Relaxed surfaces of WCoTe4 (Pmn21)

Miller indices refer to the conventional cell with roughly a = 3.6 Å, b = 12.5 Å, c = 13.9 Å. A slab's termination, or an adsorbate's site, needn't be the most stable one. Unless it was free, the lattice is the bulk crystal's, which may come from another functional.

A (001) slab (4 Co, 16 Te and 4 W atoms, net moment 2.1 μB), relaxed in r2SCAN with the first 8 atoms held:
24
Lattice="3.5985 0 0 0 12.3723 0 0 0 25.6102" pbc="T T F"
Te 0 4.399 10.569
Te 0 10.582 10.752
Te 1.799 1.473 11.25
Te 1.799 7.312 11.153
Te 1.799 4.069 14.36
Te 1.799 9.947 14.457
Te 0 0.82 14.874
Te 0 7.013 14.992
Te 0 8.313 7.375
Te 0 2.423 7.474
Te 1.799 11.548 7.876
Te 1.799 5.37 8.005
W 1.799 9.064 9.236
Co 1.799 3.075 9.269
Co 0 6.694 9.315
W 0 0.695 9.404
W 0 3.307 16.212
Co 1.799 5.683 16.319
Co 0 9.303 16.272
W 1.799 11.674 16.388
Te 1.799 7.974 17.567
Te 1.799 1.791 17.744
Te 0 5.047 18.132
Te 0 10.9 18.239

A (012) slab (8 Co, 32 Te and 8 W atoms, net moment 5.1 μB), relaxed in r2SCAN with the first 24 atoms held:
48
Lattice="3.5985 0 0 0 28.4209 0 0 0 29.5084" pbc="T T F"
Te 0 1.628 12.334
Te 1.799 22.603 12.271
W 0 4.461 12.382
Te 0 15.87 12.923
Co 1.799 6.583 13.437
Te 1.799 9.206 13.456
W 0 21.028 13.517
Te 1.799 18.955 14.095
Te 0 24.855 14.269
Te 1.799 4.224 14.372
Te 0 12.079 14.354
Co 1.799 23.047 14.76
Te 0 7.106 15.219
Te 1.799 27.673 15.247
Co 0 9.718 15.258
Te 0 21.605 16.052
W 1.799 11.825 16.346
Te 1.799 14.656 16.399
Co 0 26.225 16.505
Te 1.799 24.429 16.977
Te 0 1.873 17.206
Te 1.799 9.355 17.16
Te 0 17.686 17.633
W 1.799 28.224 17.779
Te 1.799 26.386 7.895
Te 0 1.334 8.261
Te 1.799 16.801 9.169
Co 0 27.488 9.251
W 1.799 1.068 10.261
Te 1.799 3.895 10.299
Te 1.799 13.828 10.258
Co 0 15.561 10.477
Te 1.799 26.97 10.978
Te 0 19.543 11.088
Te 0 6.908 11.558
W 1.799 17.469 11.694
Te 1.799 4.979 18.306
Te 0 12.383 18.43
W 0 15.21 18.467
Te 0 26.646 19.014
Co 1.799 17.232 19.379
W 0 3.395 19.561
Te 1.799 1.324 20.2
Te 1.799 15.002 20.473
Co 1.799 5.325 20.746
Te 0 18.41 20.668
Te 0 7.061 20.942
Te 0 4.107 22.074
